Relaxed structures: P63/mmc Tb(0001) on Pm-3m TmIn3(111)

3 cells of Tb(0001) on 1 of TmIn3(111), with [01-10] along [10-1]; the film is strained by +2.3% and +2.3% in the plane and −1.6% along its normal. The learned potential PET-MAD placed the film on the substrate, for up to three pairs of terminations. DFT then relaxed up to 6 Å on each side of the interface, with the rest of the substrate held and the rest of the film rigid, and the same atoms of each slab alone.

The interface (15 In, 15 Tb and 5 Tm atoms), relaxed in r2SCAN+rVV10:
35
Lattice="6.4407 0 0 -3.2204 5.5778 0 0 0 38.4" pbc="T T F"
In 1.623 0.941 6.841
In 4.816 0.94 6.842
In 3.223 3.693 6.843
Tm -0.001 3.72 7.056
In 3.218 0.028 9.599
In 1.629 2.777 9.604
In 4.807 2.777 9.603
Tm -3.22 5.576 9.685
In 0 1.859 12.287
Tm 3.22 1.859 12.287
In -1.61 4.648 12.287
In 1.61 4.648 12.287
In 1.633 0.946 14.914
In 4.811 0.951 14.914
Tm 0.004 3.726 14.941
In 3.219 3.693 14.911
Tm -3.206 5.558 17.365
In 3.233 0.061 17.626
In 1.606 2.787 17.639
In 4.833 2.78 17.634
Tb 3.195 1.957 20.276
Tb -0.017 3.818 20.263
Tb -0.029 0.122 20.56
Tb 4.257 0.105 23.128
Tb 1.036 1.98 23.133
Tb -2.169 3.825 23.13
Tb -0.034 0.111 25.898
Tb 3.186 1.97 25.898
Tb -0.034 3.83 25.898
Tb 4.258 0.105 28.715
Tb 1.037 1.964 28.715
Tb -2.183 3.823 28.715
Tb -0.035 0.098 31.406
Tb 3.186 1.958 31.406
Tb -0.035 3.817 31.406

The slab of Pm-3m TmIn3(111) alone (15 In and 5 Tm atoms), relaxed in r2SCAN+rVV10:
20
Lattice="6.4407 0 0 -3.2204 5.5778 0 0 0 24" pbc="T T F"
In 1.623 0.941 6.548
In 4.816 0.94 6.55
In 3.223 3.693 6.551
Tm -0.001 3.72 6.763
In 3.218 0.028 9.307
In 1.629 2.777 9.311
In 4.807 2.777 9.31
Tm -3.22 5.576 9.393
In 0 1.859 11.994
Tm 3.22 1.859 11.994
In -1.61 4.648 11.994
In 1.61 4.648 11.994
In 4.806 0.944 14.648
Tm 0.011 3.712 14.58
In 1.655 0.936 14.659
In 3.237 3.677 14.659
Tm -3.209 5.571 17.107
In 3.242 0.028 17.439
In 1.622 2.782 17.427
In 4.817 2.756 17.437

The strained slab of P63/mmc Tb(0001) alone (15 Tb atoms), relaxed in r2SCAN+rVV10:
15
Lattice="6.4407 0 0 -3.2204 5.5778 0 0 0 25.6" pbc="T T F"
Tb -0.055 0.146 7.289
Tb 3.166 2.008 7.291
Tb -0.059 3.863 7.289
Tb 4.237 0.149 9.985
Tb 1.02 2.012 9.986
Tb -2.202 3.87 9.988
Tb -0.052 0.158 12.803
Tb 3.168 2.017 12.803
Tb -0.052 3.876 12.803
Tb 4.24 0.151 15.621
Tb 1.019 2.01 15.621
Tb -2.201 3.87 15.621
Tb -0.053 0.145 18.311
Tb 3.168 2.004 18.311
Tb -0.053 3.863 18.311
